Relaxed point defects in Zr2I3Cl3 (Amm2)

Each is one defect in a periodic cell, named by the atoms that it adds and removes. Nearby atoms may have rearranged, and its site needn't be the most stable one. Unless it was free, the lattice is the bulk crystal's, which may come from another functional.

One Zr vacancy (Cl18I18Zr11, charge -2), loosely relaxed in r2SCAN+rVV10:
47
Lattice="0 -12.108 0 0 -6.054 10.6798 -12.5328 0 0" pbc="T T T"
Zr -4.715 -12.103 0.007
I -9.353 -10.016 0.923
I -9.353 -2.077 0.938
I -3.148 -9.952 1.094
I -3.152 -2.146 1.105
Cl -9.398 -6.043 1.513
Cl -3.102 -6.046 1.529
I -0.01 -12.102 2.269
I -6.289 -12.095 2.429
Cl -6.242 -7.758 2.443
Cl -6.242 -4.361 2.432
Cl 0 -7.762 2.455
Cl 0.001 -4.356 2.453
Zr -7.819 -6.056 3.547
Zr -10.96 -6.059 3.558
Zr -4.689 -6.057 3.561
Zr -1.541 -6.057 3.584
I -9.383 -8.245 4.591
I -9.391 -3.872 4.591
I -3.125 -8.226 4.663
I -3.123 -3.886 4.655
Cl -9.408 -12.091 5.088
Cl -3.153 -12.099 5.094
Cl -6.282 -13.811 6.025
Cl -0.012 -13.803 6.013
Cl -6.282 -10.405 6.022
Cl -0.015 -10.406 6.012
I -12.501 -6.059 6.005
I -6.25 -6.051 5.98
Zr -10.965 -12.104 7.132
Zr -7.869 -12.107 7.141
Zr -4.705 -12.107 7.14
Zr -1.588 -12.106 7.131
I -9.424 -14.283 8.188
I -3.158 -14.265 8.21
I -3.156 -9.956 8.215
I -9.42 -9.931 8.191
Cl -8.989 -6.041 8.411
Cl -3.23 -6.044 8.602
Cl -0.27 -16.398 9.401
Cl -0.266 -7.816 9.41
Cl -6.18 -16.395 9.557
I -6.284 -12.118 9.577
I -0.013 -12.111 9.565
Cl -6.182 -7.811 9.559
Zr -7.846 -6.048 10.544
Zr -1.449 -6.051 10.551

One Zr vacancy (Cl18I18Zr11, charge -1, atomic moments summing to 0.7 μB), loosely relaxed in r2SCAN+rVV10:
47
Lattice="0 -12.108 0 0 -6.054 10.6798 -12.5328 0 0" pbc="T T T"
Zr -4.708 -12.103 0.041
I -9.408 -10.015 0.943
I -9.41 -2.084 0.951
I -3.099 -10.006 1.098
I -3.106 -2.094 1.105
Cl -9.386 -6.045 1.5
Cl -3.103 -6.046 1.515
I -12.498 -12.101 2.29
I -6.341 -12.098 2.381
Cl -12.525 -7.766 2.441
Cl -6.234 -7.764 2.433
Cl -12.524 -4.355 2.431
Cl -6.235 -4.353 2.426
Zr -10.953 -6.059 3.544
Zr -7.809 -6.056 3.537
Zr -4.683 -6.057 3.551
Zr -1.535 -6.057 3.566
I -9.378 -8.242 4.592
I -3.117 -8.23 4.646
I -9.382 -3.873 4.588
I -3.118 -3.882 4.643
Cl -9.418 -12.093 5.076
Cl -3.161 -12.099 5.09
Cl -6.283 -13.809 6.009
Cl -0.023 -13.806 6.002
Cl -6.283 -10.401 6.006
Cl -0.026 -10.403 6.002
I -12.492 -6.055 5.994
I -6.233 -6.047 5.976
Zr -10.981 -12.104 7.121
Zr -7.865 -12.104 7.126
Zr -4.719 -12.105 7.135
Zr -1.589 -12.106 7.127
I -9.423 -14.282 8.179
I -3.167 -14.271 8.218
I -9.425 -9.929 8.184
I -3.161 -9.946 8.222
Cl -9.119 -6.042 8.413
Cl -3.16 -6.047 8.699
Cl -0.17 -16.385 9.422
Cl -0.17 -7.832 9.43
Cl -6.238 -16.463 9.613
I -6.299 -12.112 9.573
I -0.015 -12.11 9.564
Cl -6.238 -7.747 9.62
Zr -8.053 -6.051 10.53
Zr -1.264 -6.052 10.55

One I vacancy (Cl18I17Zr12, charge +1), relaxed in r2SCAN+rVV10:
47
Lattice="0 -12.108 0 0 -6.054 10.6798 -12.5328 0 0" pbc="T T T"
Zr -4.711 -0.035 0.049
Zr -1.574 -0.033 0.053
I -3.145 -9.94 1.048
I -9.407 -2.287 1.04
Cl -9.401 -5.995 1.421
Cl -3.138 -5.962 1.507
I -3.142 -1.984 1.48
I -12.211 -11.676 2.326
I -6.62 -11.675 2.315
Cl -6.22 -7.728 2.27
Cl -0.053 -7.729 2.269
Cl -6.261 -4.329 2.497
Cl -0.015 -4.331 2.493
Zr -10.971 -6.122 3.466
Zr -7.836 -6.122 3.468
Zr -4.709 -6.096 3.535
Zr -1.566 -6.097 3.535
I -9.405 -8.462 4.174
I -3.137 -8.298 4.54
I -9.403 -4.004 4.668
I -3.137 -4.037 4.819
Cl -9.392 -12.174 5.063
Cl -3.125 -12.092 5.063
Cl -6.234 -10.365 5.918
Cl -0.02 -10.364 5.915
I -12.455 -6.299 5.939
I -6.351 -6.301 5.938
Cl -12.508 -13.765 5.979
Cl -6.28 -13.771 5.983
Zr -4.712 -12.069 7.092
Zr -1.541 -12.064 7.095
Zr -10.984 -12.026 7.085
Zr -7.803 -12.025 7.085
I -9.393 -9.747 7.963
I -3.122 -14.21 8.219
I -3.129 -9.904 8.189
I -9.393 -14.105 8.318
Cl -3.139 -6.202 8.739
Cl -9.413 -5.559 8.765
Cl -6.253 -16.656 9.429
Cl -0.031 -16.65 9.439
I -12.511 -11.978 9.526
I -6.274 -11.99 9.523
Cl -6.163 -8.019 9.785
Cl -0.118 -8.011 9.785
Zr -11.046 -6.297 10.547
Zr -7.771 -6.303 10.536

One I vacancy (Cl18I17Zr12, charge -1), relaxed in r2SCAN+rVV10:
47
Lattice="0 -12.108 0 0 -6.054 10.6798 -12.5328 0 0" pbc="T T T"
Zr -7.923 -0.12 -0.001
Zr -4.584 -0.114 0.007
I -9.328 -9.978 1.135
I -3.178 -9.964 1.141
I -9.909 -1.876 1.222
I -2.603 -1.877 1.228
Cl -9.377 -6.053 1.455
Cl -3.153 -6.034 1.453
Cl -12.53 -4.38 2.287
Cl -6.266 -4.401 2.337
I -6.262 -12.414 2.428
Cl -12.531 -7.787 2.463
Cl -6.268 -7.829 2.483
Zr -7.829 -6.062 3.52
Zr -4.704 -6.066 3.516
Zr -10.959 -6.028 3.49
Zr -1.57 -6.025 3.485
I -9.362 -3.839 4.518
I -3.175 -3.843 4.522
I -9.434 -8.185 4.667
I -3.098 -8.172 4.685
Cl -9.395 -12.071 5.104
Cl -3.15 -12.066 5.099
I -0.001 -5.809 5.895
Cl -6.281 -13.87 6.036
Cl -0.004 -13.839 5.985
Cl -0.008 -10.428 6.003
I -6.265 -6.036 5.966
Cl -6.274 -10.436 6.052
Zr -4.711 -12.16 7.148
Zr -10.978 -12.14 7.132
Zr -1.571 -12.142 7.129
Zr -7.837 -12.153 7.152
I -3.126 -14.376 8.149
I -9.419 -14.36 8.171
I -9.404 -10.028 8.31
I -3.152 -10.031 8.302
Cl -9.235 -6.325 8.475
Cl -3.267 -6.313 8.483
Cl -12.527 -7.321 9.035
Cl -6.259 -16.619 9.62
I -6.265 -12.256 9.584
I -0.01 -12.134 9.561
Cl -6.246 -7.931 9.705
Cl -12.521 -15.957 9.962
Zr -10.906 -17.897 10.306
Zr -1.605 -17.894 10.321

One Cl vacancy (Cl17I18Zr12, charge +1), loosely relaxed in r2SCAN+rVV10:
47
Lattice="0 -12.108 0 0 -6.054 10.6798 -12.5328 0 0" pbc="T T T"
I -9.411 -2.193 1.009
I -3.124 -2.196 1.011
I -9.4 -9.981 1.07
I -3.136 -9.978 1.068
Cl -9.398 -6.041 1.479
Cl -3.134 -6.043 1.48
I -6.269 -12.157 2.407
I 0.001 -12.075 2.355
Cl -6.268 -7.747 2.387
Cl 0 -7.745 2.39
Cl -6.266 -4.328 2.412
Cl -0.001 -4.326 2.409
Zr -10.977 -6.042 3.519
Zr -7.819 -6.044 3.521
Zr -4.715 -6.047 3.521
Zr -1.556 -6.043 3.52
I -9.401 -8.223 4.596
I -3.132 -8.224 4.598
I -9.403 -3.871 4.617
I -3.135 -3.874 4.617
Cl -9.391 -12.096 5.144
Cl -3.132 -12.103 5.142
Cl -12.526 -13.382 5.69
Cl -6.259 -10.422 6.015
I -12.531 -6.058 5.963
I -6.266 -6.067 5.963
Cl -6.261 -13.85 6.094
Zr -7.811 -12.116 7.149
Zr -4.709 -12.121 7.149
Zr -10.873 -12.239 7.227
Zr -1.651 -12.245 7.226
I -9.515 -9.94 8.103
I -3.013 -9.939 8.093
I -9.368 -14.305 8.281
I -3.16 -14.312 8.288
Cl -9.379 -6.037 8.581
Cl -3.156 -6.035 8.582
Cl -6.267 -16.461 9.532
Cl -0.002 -16.469 9.476
Cl -6.266 -7.778 9.503
Cl -0.002 -7.779 9.499
I -12.525 -12.16 9.57
I -6.258 -11.942 9.58
Zr -10.969 -6.067 10.607
Zr -7.823 -6.077 10.641
Zr -4.711 -6.078 10.641
Zr -1.567 -6.066 10.609

One Cl vacancy (Cl17I18Zr12, charge -1, atomic moments summing to 1.1 μB), relaxed in r2SCAN+rVV10:
47
Lattice="0 -12.108 0 0 -6.054 10.6798 -12.5328 0 0" pbc="T T T"
I -9.397 -9.923 1.005
I -9.404 -2.214 0.99
I -3.137 -9.941 1.061
I -3.132 -2.178 1.056
Cl -9.4 -6.027 1.479
Cl -3.128 -6.037 1.496
I -6.285 -12.152 2.407
I -12.515 -12.136 2.407
Cl -6.256 -7.765 2.434
Cl -0.006 -7.765 2.431
Cl -6.255 -4.347 2.394
Cl -0.009 -4.342 2.409
Zr -10.963 -6.046 3.53
Zr -7.832 -6.044 3.528
Zr -4.701 -6.044 3.544
Zr -1.564 -6.046 3.545
I -9.396 -8.237 4.59
I -3.135 -8.228 4.624
I -9.401 -3.851 4.568
I -3.132 -3.875 4.63
Cl -3.125 -12.111 5.079
Cl -12.482 -13.768 5.923
Cl -6.303 -13.799 5.94
Cl -6.298 -10.437 5.939
Cl -12.49 -10.407 5.955
I -12.52 -6.06 5.98
I -6.277 -6.062 5.979
Zr -4.74 -12.126 7.11
Zr -1.514 -12.101 7.108
Zr -10.988 -12.102 7.174
Zr -7.799 -12.106 7.171
I -9.376 -9.887 8.115
I -9.415 -14.315 8.154
I -3.102 -14.263 8.192
I -3.155 -9.962 8.193
Cl -9.398 -6.014 8.58
Cl -3.132 -6.017 8.602
Cl -6.26 -16.462 9.51
Cl -0.007 -16.456 9.509
Cl -6.254 -7.779 9.541
Cl -0.013 -7.774 9.538
I -6.261 -12.191 9.598
I -12.528 -12.075 9.599
Zr -10.962 -6.058 10.635
Zr -7.837 -6.061 10.636
Zr -4.7 -6.056 10.653
Zr -1.566 -6.052 10.652

One interstitial Zr atom (Cl18I18Zr13, charge +2), relaxed in r2SCAN+rVV10:
49
Lattice="0 -12.108 0 0 -6.054 10.6798 -12.5328 0 0" pbc="T T T"
Zr -1.638 -12.112 0.011
Zr -4.673 -0.002 0.001
I -9.423 -9.745 0.757
I -9.415 -2.367 0.779
I -3.158 -10.033 1.289
I -3.162 -2.085 1.283
Cl -9.4 -6.052 1.447
Cl -3.13 -6.049 1.532
Zr -9.418 -12.103 2.353
Cl -6.234 -7.762 2.411
Cl -0.033 -7.77 2.425
Cl -0.027 -4.353 2.407
Cl -6.236 -4.347 2.409
I -12.369 -12.117 2.473
I -6.472 -12.107 2.468
Zr -10.978 -6.057 3.49
Zr -7.819 -6.055 3.488
Zr -4.699 -6.054 3.557
Zr -1.564 -6.055 3.563
I -9.394 -8.285 4.454
I -9.401 -3.839 4.476
I -3.133 -8.18 4.72
I -3.134 -3.925 4.711
Cl -9.419 -12.119 5.019
Cl -3.14 -12.103 5.125
Cl -6.246 -13.811 5.975
Cl -0.037 -13.816 5.985
Cl -6.247 -10.409 5.972
Cl -0.036 -10.411 5.977
I -12.453 -6.05 5.964
I -6.342 -6.05 5.958
Zr -11.053 -12.111 7.134
Zr -7.766 -12.109 7.126
Zr -4.726 -12.11 7.149
Zr -1.559 -12.111 7.154
I -9.406 -14.313 8.005
I -9.409 -9.904 7.996
I -3.143 -14.25 8.282
I -3.141 -9.968 8.278
Cl -9.42 -6.067 8.531
Cl -3.151 -6.041 8.676
Cl -6.167 -16.416 9.609
Cl -0.147 -16.409 9.632
I -12.489 -12.114 9.578
I -6.331 -12.108 9.57
Cl -6.165 -7.8 9.604
Cl -0.147 -7.81 9.628
Zr -11.02 -6.055 10.513
Zr -7.822 -6.054 10.517

One interstitial Zr atom (Cl18I18Zr13, charge +4), relaxed in r2SCAN+rVV10:
49
Lattice="0 -12.108 0 0 -6.054 10.6798 -12.5328 0 0" pbc="T T T"
Zr -10.999 -0.046 0.035
I -9.493 -9.976 1.1
I -3.067 -9.998 1.072
I -3.207 -2.152 1.097
I -9.371 -2.247 1.22
Cl -3.136 -5.965 1.498
Cl -9.338 -5.83 1.556
Cl -12.463 -7.333 2.295
I -6.284 -12.066 2.408
Cl -6.238 -7.844 2.408
I -0.07 -12.055 2.547
Cl -6.262 -4.401 2.496
Cl -0.039 -3.901 2.548
Zr -7.722 -6.186 3.523
Zr -4.685 -6.114 3.549
Zr -1.635 -5.942 3.528
Zr -10.938 -5.701 3.529
Zr -10.99 -2.158 3.657
I -9.587 -8.101 4.512
I -2.968 -8.175 4.599
I -3.242 -3.905 4.668
Cl -9.507 -12.336 4.82
I -9.082 -3.882 4.9
Cl -3.163 -12.167 5.029
Cl -12.506 -14.036 5.766
Cl -0.034 -10.558 5.841
Cl -6.298 -10.449 5.892
I -12.503 -5.827 5.919
Cl -6.293 -13.848 5.973
I -6.26 -6.276 5.975
Zr -11.015 -12.176 7.026
Zr -1.611 -12.157 7.055
Zr -7.793 -12.119 7.065
Zr -4.748 -12.124 7.075
I -9.487 -9.959 7.977
I -3.1 -9.996 8.137
I -9.407 -14.253 8.186
I -3.157 -14.292 8.165
Cl -3.139 -6.104 8.604
Cl -9.452 -6.177 8.696
I -12.524 -12.168 9.448
Cl -12.515 -16.613 9.466
I -6.329 -12.047 9.494
Cl -6.3 -16.407 9.566
Cl -6.331 -7.758 9.606
Cl -12.511 -7.938 9.827
Zr -1.613 -6.121 10.606
Zr -4.736 -6.043 10.649
Zr -7.793 -18.088 10.657

One interstitial Zr atom (Cl18I18Zr13, charge -2), relaxed in r2SCAN+rVV10:
49
Lattice="0 -12.108 0 0 -6.054 10.6798 -12.5328 0 0" pbc="T T T"
Zr -1.589 -0.103 0.027
Zr -7.917 -12.085 0.121
Zr -10.98 -0.141 0.227
I -3.085 -9.953 1.024
I -3.241 -2.268 0.978
I -9.521 -9.962 1.218
I -9.304 -2.325 1.281
Cl -3.093 -5.923 1.498
Cl -9.329 -5.802 1.546
Cl -12.412 -7.257 2.28
Cl -6.259 -7.636 2.371
I -6.225 -12.081 2.476
Cl -6.244 -4.186 2.52
Cl -0.011 -3.817 2.49
I -0.186 -12.16 2.633
Zr -4.677 -5.988 3.53
Zr -7.793 -5.916 3.58
Zr -1.486 -5.813 3.569
Zr -10.911 -5.517 3.613
Zr -10.918 -14.213 3.896
I -2.971 -8.131 4.486
Cl -9.312 -12.147 4.587
I -9.494 -7.993 4.586
I -3.195 -3.763 4.616
Cl -3.206 -12.211 4.902
I -9.123 -3.931 5.292
Cl -0.062 -10.635 5.734
Cl -6.303 -10.52 5.794
Cl -0.155 -14.283 5.879
Cl -6.26 -13.941 5.893
I -6.14 -6.19 6.01
I -0.006 -5.946 6.021
Zr -10.957 -12.455 6.629
Zr -7.925 -12.263 6.903
Zr -1.62 -12.254 6.943
Zr -4.729 -12.16 6.982
I -9.542 -10.106 7.873
I -3.109 -9.979 7.957
I -3.234 -14.35 8.126
I -9.429 -14.203 8.385
Cl -3.131 -6.103 8.632
Cl -9.48 -6.116 8.789
I -0.004 -12.214 9.284
I -6.323 -12.035 9.386
Cl -12.505 -16.664 9.543
Cl -6.341 -16.469 9.601
Cl -6.371 -7.748 9.634
Cl -12.518 -7.996 9.887
Zr -4.718 -6.059 10.673

One interstitial Zr atom (Cl18I18Zr13, charge +1, atomic moments summing to 0.7 μB), relaxed in r2SCAN+rVV10:
49
Lattice="0 -12.108 0 0 -6.054 10.6798 -12.5328 0 0" pbc="T T T"
I -9.42 -9.735 0.753
I -9.416 -2.352 0.801
I -3.153 -10.035 1.268
I -3.157 -2.075 1.273
Cl -9.401 -6.051 1.448
Cl -3.134 -6.046 1.529
Zr -9.417 -12.077 2.358
Cl -6.237 -7.769 2.411
Cl -0.034 -7.769 2.412
Cl -6.245 -4.353 2.404
Cl -0.025 -4.351 2.407
I -12.375 -12.099 2.48
I -6.463 -12.098 2.475
Zr -10.98 -6.062 3.497
Zr -7.822 -6.062 3.497
Zr -4.705 -6.056 3.561
Zr -1.564 -6.055 3.562
I -9.4 -8.298 4.468
I -9.399 -3.848 4.496
I -3.134 -8.186 4.719
I -3.137 -3.922 4.714
Cl -9.413 -12.136 5.045
Cl -3.141 -12.102 5.137
Cl -6.247 -13.811 5.99
Cl -0.039 -13.815 5.993
Cl -6.249 -10.406 5.987
Cl -0.036 -10.41 5.988
I -12.463 -6.059 5.971
I -6.34 -6.059 5.97
Zr -11.05 -12.112 7.141
Zr -7.769 -12.108 7.141
Zr -4.729 -12.109 7.16
Zr -1.556 -12.111 7.162
I -9.407 -14.311 8.015
I -9.411 -9.908 8.019
I -3.146 -14.25 8.286
I -3.142 -9.968 8.284
Cl -9.421 -6.053 8.462
Cl -3.149 -6.045 8.644
Cl -6.167 -16.402 9.595
Cl -0.138 -16.404 9.601
I -12.492 -12.119 9.586
I -6.322 -12.115 9.584
Cl -6.169 -7.819 9.604
Cl -0.135 -7.823 9.616
Zr -10.981 -6.054 10.5
Zr -7.856 -6.053 10.496
Zr -4.676 -6.055 10.652
Zr -1.629 -6.057 10.657

One interstitial Zr atom (Cl18I18Zr13, charge +3, atomic moments summing to 0.6 μB), relaxed in r2SCAN+rVV10:
49
Lattice="0 -12.108 0 0 -6.054 10.6798 -12.5328 0 0" pbc="T T T"
Zr -10.993 -0.072 0.087
I -3.11 -9.974 1.045
I -9.469 -9.961 1.087
I -3.2 -2.153 1.114
I -9.339 -2.278 1.156
Cl -3.115 -5.962 1.511
Cl -9.362 -5.858 1.541
Cl -12.485 -7.413 2.291
I -6.285 -12.09 2.416
Cl -6.238 -7.812 2.395
I -0.111 -11.946 2.544
Cl -6.258 -4.375 2.489
Cl -12.484 -3.956 2.513
Zr -7.755 -6.147 3.521
Zr -4.687 -6.097 3.544
Zr -1.591 -5.952 3.559
Zr -10.937 -5.846 3.556
Zr -10.999 -2.053 3.56
I -9.542 -8.165 4.543
I -2.989 -8.19 4.584
I -3.217 -3.878 4.648
Cl -9.513 -12.297 4.829
I -9.175 -3.915 4.868
Cl -3.159 -12.165 5.021
Cl -12.493 -13.974 5.774
Cl -6.297 -10.453 5.884
Cl -0.031 -10.526 5.871
Cl -6.296 -13.849 5.962
I -6.259 -6.245 5.971
I -12.501 -5.872 5.959
Zr -11.013 -12.161 7.051
Zr -1.598 -12.157 7.051
Zr -7.798 -12.125 7.069
Zr -4.742 -12.127 7.062
I -9.469 -9.95 7.999
I -3.105 -9.995 8.132
I -9.409 -14.253 8.194
I -3.162 -14.296 8.155
Cl -3.145 -6.111 8.603
Cl -9.462 -6.147 8.713
Cl -12.515 -16.61 9.515
I -12.532 -12.176 9.462
I -6.312 -12.044 9.491
Cl -6.299 -16.426 9.559
Cl -6.32 -7.756 9.596
Cl -0.002 -7.937 9.828
Zr -1.623 -6.118 10.618
Zr -7.813 -18.1 10.671
Zr -4.73 -6.049 10.651

One interstitial Zr atom (Cl18I18Zr13, charge -1, atomic moments summing to 0.6 μB), loosely relaxed in r2SCAN+rVV10:
49
Lattice="0 -12.108 0 0 -6.054 10.6798 -12.5328 0 0" pbc="T T T"
Zr -1.573 -0.082 0.011
Zr -7.893 -12.099 0.088
Zr -10.955 -0.124 0.172
I -3.083 -9.944 1.02
I -9.486 -9.942 1.141
I -3.223 -2.223 1.051
I -9.315 -2.353 1.261
Cl -9.363 -5.886 1.511
Cl -3.123 -5.935 1.497
Cl -12.47 -7.293 2.26
Cl -6.274 -7.709 2.365
I -6.219 -12.072 2.457
Cl -6.263 -4.261 2.499
Cl -0.04 -3.851 2.488
I -0.126 -12.1 2.618
Zr -4.709 -6.05 3.523
Zr -7.823 -5.99 3.542
Zr -1.534 -5.863 3.563
Zr -10.929 -5.578 3.577
Zr -10.932 -14.253 3.793
I -2.981 -8.165 4.511
I -9.556 -8.046 4.548
I -3.255 -3.811 4.616
Cl -9.315 -12.231 4.694
Cl -3.202 -12.169 4.961
I -9.109 -3.926 5.184
Cl -0.058 -10.603 5.783
Cl -0.146 -14.166 5.85
Cl -6.261 -13.872 5.946
Cl -6.286 -10.452 5.874
I -6.206 -6.257 5.977
I -0.004 -5.885 5.995
Zr -10.961 -12.372 6.752
Zr -7.878 -12.176 6.978
Zr -1.616 -12.216 6.989
Zr -4.721 -12.119 7.039
I -9.533 -10.046 7.914
I -3.079 -9.974 8.052
I -3.215 -14.315 8.15
I -9.365 -14.251 8.27
Cl -3.12 -6.115 8.629
Cl -9.443 -6.106 8.739
I -12.514 -12.232 9.327
I -6.328 -11.995 9.441
Cl -12.513 -16.638 9.526
Cl -6.322 -16.475 9.576
Cl -6.329 -7.767 9.633
Cl -12.515 -7.973 9.85
Zr -4.71 -6.052 10.665

One interstitial I atom (Cl18I19Zr12, charge -1), relaxed in r2SCAN+rVV10:
49
Lattice="0 -12.108 0 0 -6.054 10.6798 -12.5328 0 0" pbc="T T T"
I -3.098 -9.809 0.724
I -9.299 -9.821 0.774
I -9.339 -2.053 1.283
I -3.067 -2.049 1.266
Cl -9.282 -5.992 1.406
Cl -3.046 -6.007 1.393
Cl -12.415 -7.704 2.121
Cl -6.176 -7.798 2.208
I -12.48 -11.429 2.269
I -6.192 -11.82 2.369
Cl -12.43 -4.364 2.436
Cl -6.159 -4.39 2.434
Zr -7.722 -6.159 3.446
Zr -4.601 -6.179 3.433
Zr -1.457 -6.151 3.418
Zr -10.865 -6.135 3.43
I -3.006 -8.397 4.35
I -9.319 -8.368 4.384
I -9.274 -4.066 4.663
I -3.06 -4.096 4.655
I -0.04 -13.838 4.936
Cl -3.223 -12.068 5.015
Cl -9.48 -12.031 5.046
Cl -6.369 -13.652 5.669
Cl -6.356 -10.262 5.837
I -12.435 -6.341 5.848
I -6.156 -6.335 5.88
Cl -0.084 -10.451 5.981
Zr -7.834 -12.017 6.997
Zr -4.875 -12.024 6.975
Zr -11.176 -12.273 7.09
Zr -1.542 -12.278 7.064
I -3.501 -14.302 8.008
I -3.19 -9.928 8.01
I -9.228 -14.281 8.061
Cl -0.112 -14.127 8.097
I -9.518 -9.936 8.066
Cl -9.325 -6.199 8.613
Cl -3.073 -6.208 8.596
Cl -12.453 -16.88 9.163
Cl -6.219 -16.603 9.336
I -6.335 -11.922 9.459
I -0.116 -11.323 9.518
Cl -6.21 -7.868 9.694
Cl -12.461 -7.909 9.923
Zr -7.769 -6.064 10.645
Zr -4.638 -6.061 10.628
Zr -10.892 -6.051 10.67
Zr -1.51 -6.052 10.655

One interstitial Cl atom (Cl19I18Zr12, charge -1), loosely relaxed in r2SCAN+rVV10:
49
Lattice="0 -12.108 0 0 -6.054 10.6798 -12.5328 0 0" pbc="T T T"
Zr -11.022 -0.132 0.066
Zr -1.359 -0.139 0.068
I -9.291 -9.926 0.946
I -3.097 -9.944 0.964
I -9.08 -2.152 1.11
I -3.306 -2.155 1.111
Cl -12.45 -1.99 1.069
Cl -9.429 -6.103 1.502
Cl -3.185 -6.117 1.512
I -6.188 -11.905 2.432
Cl -6.304 -7.85 2.441
Cl -0.04 -7.801 2.41
Cl -6.296 -4.451 2.428
I -12.458 -11.304 2.547
Cl -0.058 -4.543 2.457
Zr -10.994 -6.158 3.562
Zr -1.622 -6.171 3.572
Zr -7.875 -6.142 3.55
Zr -4.736 -6.148 3.559
I -9.44 -8.326 4.631
I -3.178 -8.335 4.645
I -3.193 -3.956 4.612
I -9.421 -3.941 4.591
Cl -9.394 -12.104 5.08
Cl -3.132 -12.11 5.08
Cl -0.001 -13.776 5.926
I -0.035 -5.94 5.932
Cl -6.266 -13.826 5.976
Cl -6.266 -10.421 6.026
I -6.308 -6.124 5.988
Cl -0.004 -10.357 6.115
Zr -10.967 -12.128 7.119
Zr -7.836 -12.138 7.124
Zr -4.694 -12.14 7.124
Zr -1.565 -12.129 7.122
I -9.413 -14.326 8.139
I -3.116 -14.326 8.145
I -9.397 -9.98 8.236
I -3.133 -9.982 8.238
Cl -9.349 -6.056 8.69
Cl -3.032 -6.063 8.695
Cl -12.445 -7.379 8.905
Cl -6.191 -16.39 9.412
Cl -6.194 -7.697 9.383
I -12.529 -12.182 9.558
I -6.267 -12.187 9.564
Cl -12.465 -16.419 9.682
Zr -7.668 -18.11 10.632
Zr -4.718 -18.118 10.633

Zr in place of one I atom (Cl18I17Zr13, charge +1, atomic moments summing to 2.5 μB), loosely relaxed in r2SCAN+rVV10:
48
Lattice="0 -12.108 0 0 -6.054 10.6798 -12.5328 0 0" pbc="T T T"
Zr -7.759 -12.131 0.137
Zr -4.769 -12.127 0.137
I -9.411 -10.013 1.209
I -3.12 -10.005 1.2
I -9.601 -2.076 1.384
I -2.928 -2.064 1.393
Cl -9.376 -6.02 1.493
Cl -3.164 -6.013 1.493
Zr -12.529 -1.45 2.204
Cl -0.004 -7.602 2.334
Cl -0.003 -4.203 2.283
Cl -6.271 -4.434 2.423
Cl -6.271 -7.855 2.478
I -6.264 -12.141 2.606
Zr -10.937 -5.998 3.525
Zr -1.603 -5.995 3.524
Zr -7.835 -6.12 3.555
Zr -4.707 -6.12 3.554
I -9.309 -3.901 4.645
I -3.237 -3.903 4.648
I -9.525 -8.183 4.671
I -3.019 -8.183 4.663
Cl -9.291 -12.021 5.004
Cl -3.24 -12.024 5.002
Cl 0.001 -13.332 5.099
I -0.004 -5.754 5.919
Cl -6.265 -13.882 6.017
Cl -6.266 -10.404 6.043
I -6.268 -6.19 5.995
Cl -12.528 -10.165 6.088
Zr -10.989 -12.038 6.931
Zr -1.541 -12.032 6.931
Zr -7.793 -12.139 7.104
Zr -4.738 -12.138 7.102
I -9.549 -14.285 8.036
I -2.987 -14.284 8.032
I -3.136 -10.012 8.247
I -9.405 -10.02 8.251
Cl -9.215 -6.237 8.743
Cl -3.31 -6.246 8.744
Cl -12.531 -7.49 9.144
I -12.529 -12.142 9.368
I -6.261 -12.308 9.547
Cl -6.266 -16.519 9.675
Cl -12.526 -16.218 9.857
Cl -6.261 -7.962 9.976
Zr -11.058 -18.135 10.658
Zr -1.469 -18.13 10.656

Zr in place of one I atom (Cl18I17Zr13, charge +3), loosely relaxed in r2SCAN+rVV10:
48
Lattice="0 -12.108 0 0 -6.054 10.6798 -12.5328 0 0" pbc="T T T"
Zr -7.809 -0.097 0.152
Zr -4.688 -0.097 0.159
I -9.314 -10.025 1.291
I -3.181 -10.017 1.282
I -9.789 -2.074 1.388
I -2.707 -2.065 1.415
Cl -9.389 -5.991 1.499
Cl -3.154 -5.984 1.497
Cl -0.008 -7.544 2.284
Cl -12.517 -4.164 2.338
Zr -12.514 -1.53 2.292
Cl -6.277 -4.43 2.408
Cl -6.274 -7.855 2.464
I -6.257 -12.429 2.582
Zr -7.819 -6.117 3.541
Zr -4.726 -6.116 3.541
Zr -10.936 -5.996 3.532
Zr -1.612 -6.003 3.532
I -9.306 -3.898 4.639
I -3.239 -3.897 4.637
I -9.526 -8.184 4.657
I -3.024 -8.186 4.654
Cl -0.003 -13.288 4.867
Cl -9.298 -12.035 4.972
Cl -3.263 -12.03 4.978
I -0.012 -5.781 5.925
Cl -6.282 -13.873 6.002
Cl -6.28 -10.401 5.999
Cl -0.017 -10.19 6.008
I -6.275 -6.181 5.978
Zr -10.989 -12.021 6.895
Zr -1.578 -12.008 6.902
Zr -7.8 -12.125 7.079
Zr -4.765 -12.125 7.083
I -9.562 -14.283 7.992
I -2.991 -14.275 7.998
I -9.437 -10.011 8.222
I -3.131 -10.019 8.245
Cl -9.227 -6.29 8.759
Cl -3.26 -6.292 8.773
I -0.016 -12.121 9.311
Cl -12.513 -7.438 9.328
I -6.288 -12.295 9.519
Cl -6.244 -16.599 9.783
Cl -6.245 -7.979 9.931
Cl -12.512 -16.083 10.144
Zr -10.954 -17.993 10.616
Zr -1.528 -17.995 10.636
